Relaxed point defects in Ge3Te2Se (P-3m1)

Each is one defect in a periodic cell, named by the atoms that it adds and removes. Nearby atoms may have rearranged, and its site needn't be the most stable one. Unless it was free, the lattice is the bulk crystal's, which may come from another functional.

Se in place of one Ge atom (Ge26Se10Te18, charge +1, atomic moments summing to 0.6 μB), relaxed in r2SCAN+rVV10:
54
Lattice="6.1775 -3.5666 -10.0438 0 7.1331 -10.0438 6.1775 3.5666 10.0438" pbc="T T T"
Se 6.206 3.547 -15.122
Ge 6.174 1.194 -13.526
Ge 4.12 4.752 -13.517
Ge 8.24 4.759 -13.523
Te 2.16 5.886 -11.869
Te 6.172 -1.148 -11.801
Te 4.132 2.377 -11.79
Te 8.243 2.379 -11.786
Te 6.189 5.943 -11.786
Te 10.258 5.927 -11.814
Ge 8.234 0.013 -10.044
Ge 6.17 3.568 -10.04
Se 12.346 7.129 -10.046
Te 6.176 1.193 -8.314
Te 4.119 4.757 -8.326
Te 8.238 4.755 -8.316
Ge 6.167 -1.173 -6.579
Ge 4.107 2.385 -6.585
Ge 8.204 2.386 -6.598
Ge 2.036 5.948 -6.582
Ge 6.163 5.932 -6.592
Ge 10.276 5.932 -6.574
Se 4.122 0.027 -5.022
Se 8.237 -0.013 -5.02
Se 2.052 3.558 -5.03
Se 6.18 3.571 -5.024
Se 10.31 3.583 -5.02
Se 8.239 7.116 -5.029
Se 4.123 7.154 -5.028
Ge 2.069 1.203 -3.473
Ge 6.179 1.199 -3.457
Ge 10.308 1.185 -3.466
Ge 8.236 4.747 -3.463
Ge 6.176 8.308 -3.471
Ge 4.139 4.744 -3.448
Te 4.119 2.383 -1.731
Te 8.237 2.383 -1.723
Te 6.18 5.948 -1.737
Ge 4.125 -0.006 -0.015
Ge 8.218 0.004 0.012
Ge 6.173 3.568 -0.008
Ge 10.277 3.571 0.015
Ge 4.108 7.119 -0.005
Ge 8.244 7.125 -0.018
Te 6.167 1.198 1.736
Te 4.113 4.762 1.737
Te 8.226 4.762 1.739
Te 2.095 1.209 1.762
Te 10.193 1.253 1.823
Te 6.185 8.285 1.753
Ge 4.103 2.372 3.477
Ge 8.222 2.381 3.466
Ge 6.171 5.938 3.477
Se 6.153 3.596 5.072

Ge in place of one Se atom (Ge28Se8Te18, charge -2), relaxed in r2SCAN+rVV10:
54
Lattice="6.1775 -3.5666 -10.0438 0 7.1331 -10.0438 6.1775 3.5666 10.0438" pbc="T T T"
Ge 6.184 3.563 -15.075
Ge 6.188 1.353 -13.572
Ge 4.267 4.675 -13.595
Ge 8.1 4.661 -13.583
Te 6.193 -1.173 -11.813
Te 4.131 2.385 -11.773
Te 8.234 2.377 -11.777
Te 2.086 5.93 -11.822
Te 6.178 5.928 -11.769
Te 10.288 5.924 -11.809
Ge 4.158 0.001 -10.062
Ge 4.1 7.093 -10.053
Ge 8.258 7.098 -10.061
Ge 8.203 -0.002 -10.044
Ge 2.081 3.606 -10.05
Ge 10.285 3.596 -10.045
Ge 6.183 3.57 -9.917
Te 6.175 1.162 -8.293
Te 4.106 4.759 -8.283
Te 8.257 4.766 -8.296
Ge 4.111 2.375 -6.567
Ge 8.241 2.371 -6.561
Ge 6.175 5.947 -6.569
Ge 6.169 -1.352 -6.529
Ge 1.921 6.03 -6.513
Ge 10.438 6.038 -6.52
Se 4.127 -0.006 -5.032
Se 8.254 0.012 -5.031
Se 10.29 3.547 -5.03
Se 2.068 3.558 -5.031
Se 6.185 3.559 -5.016
Se 4.124 7.123 -5.029
Se 8.243 7.134 -5.034
Ge 2.076 1.197 -3.49
Ge 6.186 1.163 -3.461
Ge 10.294 1.191 -3.499
Ge 4.114 4.766 -3.453
Ge 8.27 4.761 -3.458
Ge 6.189 8.318 -3.491
Te 4.122 2.368 -1.737
Te 8.246 2.372 -1.741
Te 6.186 5.944 -1.736
Ge 6.183 3.566 -0.008
Te 2.056 1.173 1.709
Te 6.181 1.18 1.72
Te 10.312 1.179 1.712
Te 4.119 4.753 1.722
Te 8.245 4.757 1.72
Te 6.188 8.33 1.707
Ge 4.097 2.369 3.441
Ge 8.248 2.364 3.436
Ge 6.176 5.97 3.443
Se 6.18 3.561 4.996
Ge 6.181 3.559 9.901

Ge in place of one Te atom (Ge28Se9Te17, charge -2), relaxed in r2SCAN+rVV10:
54
Lattice="6.1775 -3.5666 -10.0438 0 7.1331 -10.0438 6.1775 3.5666 10.0438" pbc="T T T"
Se 6.181 3.569 -15.074
Ge 6.182 1.214 -13.531
Ge 4.32 4.878 -13.382
Ge 8.057 4.871 -13.371
Te 6.182 -1.189 -11.8
Te 4.127 2.392 -11.783
Te 8.236 2.395 -11.779
Te 2.075 5.944 -11.787
Ge 6.18 5.946 -11.791
Te 10.285 5.937 -11.78
Ge 6.181 3.8 -10.191
Ge 4.314 7.013 -10.224
Ge 8.035 7.008 -10.201
Ge 8.223 0.003 -10.057
Ge 2.078 3.582 -10.024
Ge 10.27 3.578 -10.018
Te 6.176 1.212 -8.343
Te 4.122 4.766 -8.306
Te 8.223 4.762 -8.307
Ge 6.162 -1.188 -6.704
Ge 4.147 2.382 -6.589
Ge 8.175 2.38 -6.57
Ge 2.066 5.996 -6.577
Ge 10.265 5.988 -6.568
Ge 6.167 5.949 -6.498
Se 4.134 -0.001 -5.019
Se 8.241 0 -5.025
Se 2.062 3.567 -5.03
Se 6.174 3.567 -4.999
Se 10.297 3.567 -5.023
Se 4.121 7.132 -4.997
Se 8.227 7.134 -5.005
Ge 2.086 1.179 -3.492
Ge 10.274 1.174 -3.485
Ge 4.138 4.762 -3.463
Ge 6.182 8.302 -3.466
Ge 8.245 4.753 -3.45
Ge 6.178 0.974 -3.349
Te 4.129 2.367 -1.741
Te 8.235 2.368 -1.735
Te 6.181 5.942 -1.717
Ge 12.35 0.007 -0.012
Ge 6.172 3.541 0.02
Ge 10.285 3.576 -0.028
Te 2.076 1.18 1.697
Te 6.172 1.177 1.744
Te 10.279 1.181 1.705
Te 4.108 4.752 1.748
Te 8.242 4.756 1.74
Te 6.176 8.334 1.748
Ge 4.076 2.338 3.466
Ge 8.24 2.343 3.454
Ge 6.169 5.948 3.473
Se 6.182 3.568 5.016

Ge in place of one Te atom (Ge28Se9Te17, charge -1, atomic moments summing to 0.6 μB), relaxed in r2SCAN+rVV10:
54
Lattice="6.1775 -3.5666 -10.0438 0 7.1331 -10.0438 6.1775 3.5666 10.0438" pbc="T T T"
Se 6.184 3.569 -15.064
Ge 6.177 1.213 -13.521
Ge 8.055 4.832 -13.367
Ge 4.333 4.879 -13.386
Te 6.184 -1.196 -11.8
Te 4.123 2.386 -11.791
Te 8.232 2.397 -11.772
Te 2.074 5.939 -11.79
Te 10.288 5.939 -11.788
Ge 6.184 5.942 -11.738
Ge 6.199 3.751 -10.166
Ge 8.068 7.032 -10.172
Ge 4.263 7.06 -10.201
Ge 8.217 -0.007 -10.051
Ge 2.075 3.58 -10.028
Ge 10.302 3.585 -10.024
Te 6.168 1.215 -8.345
Te 4.125 4.751 -8.3
Te 8.23 4.778 -8.314
Ge 6.159 -1.177 -6.702
Ge 4.123 2.398 -6.585
Ge 8.19 2.395 -6.566
Ge 2.079 5.979 -6.567
Ge 10.26 5.981 -6.559
Ge 6.18 5.939 -6.503
Se 8.232 0.026 -5.053
Se 4.151 -0.025 -4.993
Se 2.063 3.559 -5.018
Se 6.171 3.57 -5.01
Se 10.291 3.571 -5.027
Se 8.219 7.124 -5.008
Se 4.106 7.155 -4.998
Ge 2.073 1.173 -3.485
Ge 10.273 1.175 -3.483
Ge 4.149 4.767 -3.477
Ge 8.253 4.76 -3.46
Ge 6.184 8.302 -3.471
Ge 6.146 0.939 -3.351
Te 4.138 2.368 -1.754
Te 8.232 2.37 -1.753
Te 6.182 5.945 -1.726
Ge 6.186 3.552 0.011
Ge 10.275 3.57 -0.044
Te 2.068 1.176 1.713
Te 6.179 1.185 1.728
Te 10.285 1.185 1.706
Te 4.115 4.758 1.723
Te 8.241 4.752 1.736
Te 6.181 8.336 1.744
Ge 8.214 2.352 3.446
Ge 4.09 2.362 3.471
Ge 6.167 5.947 3.471
Se 6.181 3.562 5.01
Ge 6.171 3.565 10.018

Te in place of one Ge atom (Ge71Se24Te49, charge +2), relaxed in r2SCAN+rVV10:
144
Lattice="6.1775 10.6997 -10.0438 6.1775 10.6997 10.0438 12.355 -7.1331 -10.0438" pbc="T T T"
Te 18.487 5.847 -16.761
Ge 16.435 2.271 -16.634
Ge 14.308 5.877 -16.601
Se 16.542 0.156 -15.042
Se 14.466 3.704 -15.016
Se 16.487 7.307 -14.979
Ge 14.316 1.126 -13.585
Ge 12.261 4.697 -13.574
Ge 14.335 8.222 -13.551
Ge 16.347 4.672 -13.518
Ge 18.465 8.238 -13.547
Te 14.47 -1.093 -11.775
Te 12.403 2.47 -11.761
Te 10.345 6.027 -11.754
Te 18.582 6.022 -11.762
Te 12.434 9.592 -11.771
Te 16.544 9.608 -11.752
Te 20.65 9.601 -11.753
Te 16.519 2.458 -11.747
Te 14.472 6.027 -11.75
Ge 12.33 -0.027 -10.195
Ge 10.227 3.488 -10.087
Ge 14.367 3.464 -10.064
Ge 18.475 3.472 -10.072
Ge 8.178 7.041 -10.055
Ge 16.446 7.035 -10.076
Ge 20.523 7.043 -10.062
Ge 10.285 10.546 -10.129
Ge 14.397 10.6 -10.069
Ge 18.508 10.595 -10.072
Ge 22.592 10.61 -10.053
Ge 12.286 7.039 -10.045
Te 8.397 11.918 -8.37
Te 12.417 -2.244 -8.314
Te 10.355 1.264 -8.272
Te 14.466 1.256 -8.267
Te 8.282 4.832 -8.27
Te 12.397 4.828 -8.266
Te 16.519 4.831 -8.267
Te 6.236 8.407 -8.269
Te 10.355 8.39 -8.288
Te 14.468 8.389 -8.272
Te 18.578 8.399 -8.271
Te 12.42 11.969 -8.27
Te 16.525 11.969 -8.275
Te 20.646 11.971 -8.277
Ge 10.245 -1.261 -6.618
Ge 14.42 -1.311 -6.593
Ge 8.224 2.256 -6.619
Ge 12.34 2.258 -6.609
Ge 16.449 2.268 -6.621
Ge 6.133 5.836 -6.589
Ge 10.257 5.826 -6.595
Ge 14.372 5.839 -6.593
Ge 18.489 5.829 -6.603
Ge 8.193 9.405 -6.561
Ge 12.328 9.413 -6.614
Ge 16.417 9.413 -6.578
Ge 20.536 9.404 -6.598
Ge 10.313 12.974 -6.585
Ge 14.392 12.959 -6.612
Ge 18.467 12.985 -6.589
Se 6.27 -3.444 -4.98
Se 8.321 0.123 -4.984
Se 12.424 0.128 -4.976
Se 16.534 0.132 -4.971
Se 6.246 3.695 -4.976
Se 10.358 3.703 -4.976
Se 14.466 3.704 -4.978
Se 18.591 3.701 -4.988
Se 8.294 7.272 -4.972
Se 12.424 7.26 -4.98
Se 16.528 7.266 -4.988
Se 10.366 10.824 -4.979
Se 14.487 10.823 -4.988
Se 18.601 10.837 -4.994
Se 8.326 14.41 -4.977
Se 12.404 14.392 -4.978
Se 16.563 14.402 -4.985
Se 6.281 10.672 -4.922
Ge 6.123 1.086 -3.554
Ge 4.079 4.643 -3.553
Ge 18.454 8.229 -3.551
Ge 10.261 1.08 -3.546
Ge 14.361 1.091 -3.523
Ge 8.18 4.646 -3.523
Ge 12.304 4.67 -3.549
Ge 16.399 4.663 -3.544
Ge 6.09 8.246 -3.543
Ge 10.226 8.223 -3.519
Ge 14.325 8.229 -3.534
Ge 8.194 11.753 -3.484
Ge 12.269 11.788 -3.496
Ge 16.371 11.823 -3.547
Ge 10.251 15.363 -3.505
Ge 14.321 15.362 -3.503
Te 2.117 -1.103 -1.726
Te 4.177 2.457 -1.74
Te 8.298 2.459 -1.71
Te 12.401 2.468 -1.717
Te 16.526 2.472 -1.718
Te 6.232 6.019 -1.705
Te 10.342 6.025 -1.712
Te 14.459 6.038 -1.726
Te 18.585 6.036 -1.743
Te 8.289 9.577 -1.697
Te 12.407 9.591 -1.704
Te 16.529 9.616 -1.734
Te 10.344 13.159 -1.709
Te 14.463 13.164 -1.717
Te 12.409 16.729 -1.713
Ge 14.363 3.43 -0.074
Ge 2.033 3.508 -0.116
Ge 6.14 3.475 -0.08
Ge 4.09 7.029 -0.054
Ge 16.433 7.102 -0.132
Ge 10.244 3.472 -0.039
Ge 8.197 7.017 -0.045
Ge 12.308 7.042 -0.047
Ge 10.252 10.605 -0.028
Ge 14.365 10.609 -0.036
Ge 12.291 14.181 -0.023
Ge 12.311 21.308 -0.046
Te 16.418 4.8 1.655
Te 4.17 4.825 1.765
Te 8.283 4.824 1.777
Te 12.404 4.84 1.78
Te 6.215 8.393 1.771
Te 10.337 8.394 1.77
Te 14.47 8.401 1.763
Te 8.28 11.965 1.778
Te 12.41 11.967 1.775
Te 10.348 15.533 1.773
Ge 6.134 5.818 3.439
Ge 10.262 5.836 3.421
Ge 8.193 9.4 3.428
Ge 12.325 9.419 3.411
Ge 10.252 12.965 3.441
Se 8.298 7.272 5.069
Se 10.374 10.83 5.059
Se 8.314 14.393 5.055
Ge 6.111 8.214 6.515
Ge 10.18 8.229 6.529
Ge 8.164 11.802 6.483

Se in place of one Ge atom (Ge71Se25Te48, charge +2), relaxed in r2SCAN+rVV10:
144
Lattice="6.1775 10.6997 -10.0438 6.1775 10.6997 10.0438 12.355 -7.1331 -10.0438" pbc="T T T"
Te 16.445 4.77 -18.313
Ge 16.464 2.372 -16.594
Ge 14.398 5.95 -16.604
Ge 18.533 5.959 -16.587
Se 14.402 3.572 -15.07
Se 18.527 3.57 -15.068
Se 16.476 7.131 -15.077
Ge 14.411 1.186 -13.523
Ge 16.485 4.745 -13.53
Ge 12.358 4.751 -13.516
Ge 14.418 8.325 -13.521
Ge 18.525 8.31 -13.527
Te 14.411 -1.191 -11.797
Te 12.352 2.376 -11.798
Te 16.472 2.379 -11.794
Te 10.291 5.947 -11.799
Te 14.412 5.943 -11.795
Te 18.531 5.944 -11.793
Te 12.356 9.505 -11.799
Te 16.474 9.51 -11.79
Te 20.59 9.517 -11.795
Ge 14.411 -3.554 -10.041
Ge 12.355 0.002 -10.036
Ge 16.468 0.006 -10.045
Ge 10.294 3.562 -10.037
Ge 14.42 3.57 -10.039
Ge 18.528 3.565 -10.044
Ge 8.236 7.122 -10.035
Ge 12.37 7.125 -10.043
Ge 16.474 7.133 -10.037
Ge 10.308 10.696 -10.047
Ge 14.413 10.699 -10.042
Ge 18.532 10.693 -10.045
Te 12.351 -2.381 -8.3
Te 10.294 1.189 -8.292
Te 14.409 1.191 -8.293
Te 8.229 4.752 -8.295
Te 12.354 4.756 -8.296
Te 16.466 4.752 -8.295
Te 6.17 8.268 -8.257
Te 10.293 8.322 -8.298
Te 14.41 8.32 -8.295
Te 18.528 8.317 -8.293
Te 8.236 11.883 -8.292
Te 12.344 11.884 -8.304
Te 16.467 11.886 -8.299
Te 20.586 11.888 -8.289
Ge 10.291 -1.182 -6.559
Ge 14.412 -1.179 -6.556
Ge 8.229 2.376 -6.551
Ge 12.353 2.385 -6.556
Ge 16.466 2.383 -6.558
Ge 6.171 5.936 -6.557
Ge 10.295 5.949 -6.557
Ge 18.527 5.943 -6.555
Ge 14.407 5.952 -6.559
Ge 8.242 9.492 -6.555
Ge 12.355 9.514 -6.556
Ge 16.468 9.514 -6.558
Ge 20.58 9.516 -6.555
Ge 10.295 13.074 -6.555
Ge 14.416 13.071 -6.562
Ge 18.524 13.071 -6.556
Se 8.244 0 -5.013
Se 12.365 0.01 -5.018
Se 16.462 0 -5.016
Se 6.172 3.561 -5.012
Se 10.284 3.565 -5.018
Se 14.416 3.562 -5.014
Se 4.118 7.136 -5.027
Se 8.225 7.121 -5.027
Se 12.351 7.133 -5.022
Se 16.477 7.145 -5.016
Se 20.584 7.13 -5.016
Se 10.289 10.704 -5.029
Se 14.42 10.702 -5.025
Se 18.531 10.704 -5.03
Se 8.241 14.265 -5.027
Se 12.339 14.256 -5.025
Se 16.461 14.266 -5.029
Ge 6.176 1.193 -3.487
Ge 10.283 1.193 -3.48
Ge 14.403 1.189 -3.488
Ge 4.121 4.748 -3.487
Ge 8.234 4.751 -3.484
Ge 12.346 4.753 -3.487
Ge 16.456 4.77 -3.488
Ge 6.174 8.322 -3.487
Ge 10.294 8.313 -3.485
Ge 14.405 8.317 -3.486
Ge 18.528 8.329 -3.484
Ge 8.235 11.882 -3.486
Ge 12.347 11.88 -3.489
Ge 16.471 11.89 -3.493
Ge 10.289 15.444 -3.488
Ge 14.409 15.447 -3.484
Te 4.117 2.378 -1.754
Te 16.464 2.382 -1.753
Te 18.531 5.997 -1.786
Te 10.295 13.075 -1.752
Te 14.41 13.076 -1.75
Te 8.235 2.379 -1.743
Te 12.36 2.383 -1.737
Te 6.173 5.949 -1.75
Te 10.293 5.946 -1.747
Te 14.41 5.945 -1.745
Te 8.238 9.513 -1.748
Te 12.347 9.512 -1.747
Te 16.474 9.514 -1.749
Te 12.351 16.647 -1.742
Ge 6.168 3.574 0.002
Ge 10.286 3.565 -0.002
Ge 14.388 3.569 0.006
Se 18.518 3.567 0.002
Ge 8.228 7.131 -0.006
Ge 12.33 7.141 0
Ge 16.463 7.145 -0.008
Ge 10.281 10.697 -0.003
Ge 14.407 10.702 -0.006
Ge 8.233 14.26 0
Ge 12.346 14.264 -0.008
Ge 10.285 17.817 -0.003
Te 4.112 4.749 1.75
Te 8.229 4.755 1.747
Te 6.173 8.32 1.749
Te 8.23 11.887 1.749
Te 12.346 4.76 1.757
Te 10.292 8.322 1.752
Te 14.413 8.318 1.756
Te 12.353 11.889 1.755
Te 10.292 15.456 1.753
Ge 10.28 5.94 3.48
Ge 6.174 5.954 3.483
Ge 8.215 9.519 3.486
Ge 12.34 9.515 3.474
Ge 10.289 13.078 3.481
Se 8.228 7.134 5.034
Se 12.353 7.132 5.023
Se 6.174 10.695 5.025
Se 10.301 10.694 5.026
Ge 6.166 8.307 6.544
Ge 10.298 8.317 6.564
Ge 8.235 11.892 6.554
Te 8.257 9.497 8.272

One Ge vacancy (Ge71Se24Te48, charge -2), relaxed in r2SCAN+rVV10:
143
Lattice="6.1775 10.6997 -10.0438 6.1775 10.6997 10.0438 12.355 -7.1331 -10.0438" pbc="T T T"
Te 16.593 4.716 -18.361
Ge 16.337 2.479 -16.655
Ge 14.444 5.914 -16.733
Ge 18.355 5.971 -16.656
Se 12.49 7.103 -15.051
Se 14.553 3.552 -15.035
Se 16.586 7.099 -15.039
Ge 14.296 1.209 -13.57
Ge 12.231 4.82 -13.58
Ge 14.258 8.313 -13.573
Ge 18.403 8.359 -13.591
Ge 16.345 4.764 -13.534
Te 14.511 -1.198 -11.779
Te 12.446 2.369 -11.773
Te 16.566 2.364 -11.762
Te 10.388 5.942 -11.757
Te 14.499 5.93 -11.752
Te 18.623 5.927 -11.759
Te 12.435 9.491 -11.755
Te 16.557 9.49 -11.768
Te 20.678 9.481 -11.785
Ge 14.283 -3.551 -10.1
Ge 12.242 0.027 -10.076
Ge 10.189 3.607 -10.072
Ge 14.296 3.579 -10.061
Ge 18.425 3.598 -10.069
Ge 8.099 7.198 -10.084
Ge 12.233 7.168 -10.063
Ge 16.362 7.156 -10.065
Ge 20.49 7.164 -10.05
Ge 10.133 10.725 -10.093
Ge 14.293 10.724 -10.072
Ge 18.421 10.715 -10.08
Ge 22.531 10.751 -10.119
Ge 16.354 0.005 -10.049
Te 12.434 -2.4 -8.3
Te 10.392 1.183 -8.281
Te 14.501 1.163 -8.272
Te 8.325 4.749 -8.286
Te 12.441 4.729 -8.266
Te 16.565 4.734 -8.28
Te 10.378 8.314 -8.272
Te 14.51 8.309 -8.27
Te 18.626 8.31 -8.277
Te 6.237 8.355 -8.315
Te 8.268 11.871 -8.307
Te 12.432 11.872 -8.277
Te 16.561 11.856 -8.278
Te 20.685 11.887 -8.302
Ge 6.087 6.095 -6.656
Ge 14.232 -1.149 -6.55
Ge 8.115 2.427 -6.587
Ge 12.227 2.409 -6.563
Ge 16.358 2.416 -6.572
Ge 10.166 6 -6.586
Ge 14.29 6.004 -6.575
Ge 18.415 5.979 -6.578
Ge 8.082 9.564 -6.612
Ge 12.218 9.561 -6.574
Ge 16.354 9.551 -6.554
Ge 20.458 9.601 -6.576
Ge 10.122 13.071 -6.635
Ge 14.285 13.123 -6.581
Ge 18.415 13.073 -6.552
Ge 10.238 -1.116 -6.54
Se 12.437 -0.094 -5.022
Se 8.39 -0.032 -4.988
Se 6.323 3.509 -4.986
Se 10.439 3.522 -4.992
Se 14.587 3.538 -4.984
Se 4.261 7.114 -5.002
Se 8.372 7.101 -4.995
Se 12.495 7.1 -4.999
Se 16.618 7.069 -4.993
Se 6.309 10.671 -4.992
Se 10.436 10.667 -4.991
Se 14.559 10.664 -4.99
Se 18.687 10.731 -5.021
Se 8.362 14.223 -4.993
Se 12.513 14.243 -4.989
Se 16.629 14.238 -4.994
Ge 6.081 1.232 -3.515
Ge 10.184 1.194 -3.501
Ge 4.01 4.792 -3.529
Ge 8.119 4.765 -3.501
Ge 12.231 4.76 -3.488
Ge 16.36 4.758 -3.491
Ge 6.043 8.333 -3.509
Ge 10.172 8.323 -3.501
Ge 14.292 8.322 -3.494
Ge 8.098 11.9 -3.504
Ge 12.232 11.882 -3.494
Ge 16.355 11.869 -3.485
Ge 10.156 15.435 -3.525
Ge 14.294 15.449 -3.505
Ge 14.505 1.321 -3.365
Ge 18.426 8.161 -3.403
Te 4.214 2.369 -1.733
Te 8.336 2.358 -1.723
Te 12.473 2.36 -1.726
Te 16.594 2.37 -1.728
Te 6.272 5.927 -1.723
Te 10.399 5.924 -1.722
Te 14.511 5.926 -1.737
Te 18.618 5.889 -1.721
Te 8.329 9.488 -1.722
Te 12.453 9.491 -1.728
Te 16.573 9.477 -1.725
Te 10.39 13.054 -1.721
Te 14.514 13.059 -1.726
Te 12.444 16.627 -1.729
Ge 6.054 3.6 -0.001
Ge 10.202 3.589 -0.001
Ge 14.31 3.598 -0.015
Ge 12.273 7.14 0.038
Ge 16.345 7.134 0.011
Ge 8.126 7.158 -0.014
Ge 10.183 10.705 -0.008
Ge 14.311 10.697 -0.021
Ge 12.238 14.281 -0.007
Te 12.459 4.73 1.738
Te 14.516 8.3 1.737
Te 10.392 15.455 1.75
Te 4.194 4.734 1.761
Te 8.33 4.73 1.765
Te 6.275 8.302 1.765
Te 10.391 8.302 1.767
Te 8.334 11.868 1.763
Te 12.452 11.864 1.757
Ge 6.061 5.976 3.471
Ge 10.183 5.985 3.5
Ge 12.222 9.531 3.499
Ge 8.115 9.553 3.485
Ge 10.192 13.139 3.457
Se 4.258 7.081 5.037
Se 8.389 7.094 5.04
Se 6.328 10.666 5.04
Se 10.455 10.671 5.036
Se 8.393 14.242 5.037
Ge 8.104 11.931 6.549
Ge 6.029 8.322 6.552
Ge 10.174 8.36 6.572
Te 8.287 9.515 8.314
